Relaxed structures: I-42d SiO2(110) on P21/m TiS3(001)

2 cells of SiO2(110) on 3 of TiS3(001), with [1-11] along [100]; the film is strained by +3.5% and −2.5% in the plane and +0.2% along its normal. The learned potential PET-MAD placed the film on the substrate, for up to three pairs of terminations. DFT then relaxed up to 6 Å on each side of the interface, with the rest of the substrate held and the rest of the film rigid, and the same atoms of each slab alone.

The interface (44 O, 54 S, 22 Si and 18 Ti atoms), relaxed in r2SCAN+rVV10:
138
Lattice="0 4.9879 0 -10.2085 0 0 0 0 57.6" pbc="T T F"
S -9.364 1.92 6.892
S -5.961 1.92 6.892
S -2.558 1.92 6.892
S -9.353 4.876 6.888
S -5.95 4.876 6.888
S -2.547 4.876 6.888
Ti -7.656 0.905 8.388
Ti -4.253 0.905 8.388
Ti -0.851 0.905 8.388
S -7.656 3.399 9.288
S -4.253 3.399 9.288
S -0.85 3.399 9.288
S -9.357 0.9 10.152
S -5.954 0.9 10.152
S -2.551 0.9 10.152
Ti -9.358 3.394 11.047
Ti -5.955 3.394 11.047
Ti -2.552 3.394 11.047
S -7.656 2.369 12.536
S -4.254 2.369 12.536
S -0.851 2.369 12.536
S -7.656 4.398 12.563
S -4.254 4.398 12.563
S -0.851 4.398 12.563
S -9.358 1.03 15.598
S -5.955 1.03 15.598
S -2.552 1.03 15.598
S -9.358 3.06 15.625
S -5.955 3.06 15.625
S -2.552 3.06 15.625
Ti -7.656 2.034 17.114
Ti -4.254 2.034 17.114
Ti -0.851 2.034 17.114
S -7.656 4.532 18.011
S -4.254 4.532 18.011
S -0.851 4.532 18.011
S -9.358 2.034 18.887
S -5.955 2.034 18.887
S -2.552 2.034 18.887
Ti -9.358 4.531 19.784
Ti -5.955 4.531 19.784
Ti -2.552 4.531 19.784
S -7.656 0.547 21.3
S -4.254 0.547 21.3
S -0.851 0.547 21.3
S -7.656 3.506 21.273
S -4.254 3.506 21.273
S -0.851 3.506 21.273
S -9.358 2.167 24.335
S -5.955 2.167 24.335
S -2.552 2.167 24.335
S -9.358 4.196 24.362
S -5.955 4.196 24.362
S -2.552 4.196 24.362
Ti -7.656 3.171 25.851
Ti -4.254 3.171 25.851
Ti -0.851 3.171 25.851
S -7.644 0.706 26.749
S -4.212 0.652 26.678
S -0.908 0.684 26.668
S -2.55 3.19 27.611
S -9.317 3.183 27.681
S -5.983 3.204 27.691
Ti -9.528 0.693 28.38
Ti -2.593 0.725 28.52
Ti -5.796 0.775 28.459
S -4.133 1.814 29.922
S -0.745 1.733 29.966
S -0.886 4.702 30.035
S -7.665 0.445 30.072
S -4.277 4.753 30.062
S -7.62 2.271 31.07
O -3.41 2.166 31.722
Si -7.098 1.616 33.063
Si -3.876 1.633 33.152
O -7.827 0.195 33.316
O -5.512 1.581 33.279
O -3.326 0.136 33.473
O -7.793 2.678 34.055
O -3.258 2.614 34.296
Si -7.819 4.191 34.605
Si -2.954 4.146 34.699
O -1.424 4.375 35.161
O -6.454 4.546 35.373
O -9.077 4.38 35.581
O -3.883 4.488 35.981
Si -0.303 4.155 36.301
Si -5.369 4.173 36.497
O -5.598 2.619 36.877
O -0.472 2.668 36.896
O -0.426 0.178 37.561
O -5.584 0.118 37.786
Si -5.336 1.671 38.149
Si -0.231 1.671 38.149
O -8.937 1.948 38.669
O -3.832 1.948 38.669
O -6.383 1.944 39.346
O -1.279 1.944 39.346
Si -7.888 1.671 39.865
Si -2.784 1.671 39.865
O -8.134 0.152 40.35
O -3.03 0.152 40.35
O -8.131 2.645 41.127
O -3.027 2.645 41.127
Si -7.888 4.165 41.611
Si -2.784 4.165 41.611
O -6.384 4.442 42.131
O -1.28 4.442 42.131
O -8.935 4.438 42.808
O -3.831 4.438 42.808
Si -5.336 4.165 43.327
Si -0.231 4.165 43.327
O -5.582 2.646 43.812
O -0.478 2.646 43.812
O -5.579 0.151 44.589
O -0.475 0.151 44.589
Si -5.336 1.671 45.073
Si -0.231 1.671 45.073
O -8.937 1.948 45.593
O -3.832 1.948 45.593
O -6.382 1.964 46.27
O -1.278 1.964 46.27
Si -7.886 1.682 46.789
Si -2.781 1.682 46.789
O -8.091 0.167 47.296
O -2.987 0.167 47.296
O -8.161 2.661 48.041
O -3.056 2.661 48.041
Si -7.923 4.172 48.56
Si -2.819 4.172 48.56
O -6.442 4.4 49.157
O -1.338 4.4 49.157
O -9.041 4.431 49.697
O -3.937 4.431 49.697
Si -5.309 3.662 50.024
Si -0.204 3.662 50.024
O -5.514 2.416 50.853
O -0.409 2.416 50.853

The strained slab of I-42d SiO2(110) alone (44 O and 22 Si atoms), relaxed in r2SCAN+rVV10:
66
Lattice="0 4.9879 0 -10.2085 0 0 0 0 33.6" pbc="T T F"
O -3.418 2.188 7.216
Si -3.38 1.564 8.592
O -2.759 0.076 8.941
O -7.422 4.739 9.015
O -4.981 1.287 9.247
Si -6.398 0.87 9.643
O -2.742 2.494 9.852
O -7.289 2.15 10.129
Si -2.538 4.052 10.13
Si -7.549 3.721 10.286
O -1.085 4.375 10.805
O -6.215 4.573 10.986
O -8.75 4.041 11.26
O -3.59 4.405 11.383
Si -0.027 4.05 11.933
Si -4.977 4.116 12.052
O -5.316 2.588 12.47
O -0.274 2.575 12.52
O -0.03 0.091 13.187
O -5.221 0.066 13.331
Si -10.133 1.608 13.742
Si -5.029 1.608 13.742
O -8.63 1.886 14.262
O -3.525 1.886 14.262
O -6.076 1.882 14.939
O -0.972 1.882 14.939
Si -7.581 1.608 15.457
Si -2.477 1.608 15.457
O -7.827 0.09 15.942
O -2.723 0.09 15.942
O -7.824 2.583 16.719
O -2.72 2.583 16.719
Si -7.581 4.102 17.204
Si -2.477 4.102 17.204
O -6.077 4.38 17.724
O -0.973 4.38 17.724
O -8.628 4.376 18.401
O -3.524 4.376 18.401
Si -10.133 4.102 18.919
Si -5.029 4.102 18.919
O -5.275 2.584 19.404
O -0.171 2.584 19.404
O -5.272 0.089 20.181
O -0.168 0.089 20.181
Si -10.133 1.608 20.666
Si -5.029 1.608 20.666
O -8.63 1.886 21.186
O -3.525 1.886 21.186
O -6.075 1.901 21.863
O -0.97 1.901 21.863
Si -7.579 1.62 22.381
Si -2.474 1.62 22.381
O -7.784 0.105 22.888
O -2.68 0.105 22.888
O -7.854 2.598 23.634
O -2.749 2.598 23.634
Si -7.616 4.11 24.152
Si -2.512 4.11 24.152
O -6.135 4.338 24.749
O -1.031 4.338 24.749
O -8.734 4.368 25.29
O -3.63 4.368 25.29
Si -10.106 3.599 25.616
Si -5.002 3.599 25.616
O -5.206 2.353 26.445
O -0.102 2.353 26.445
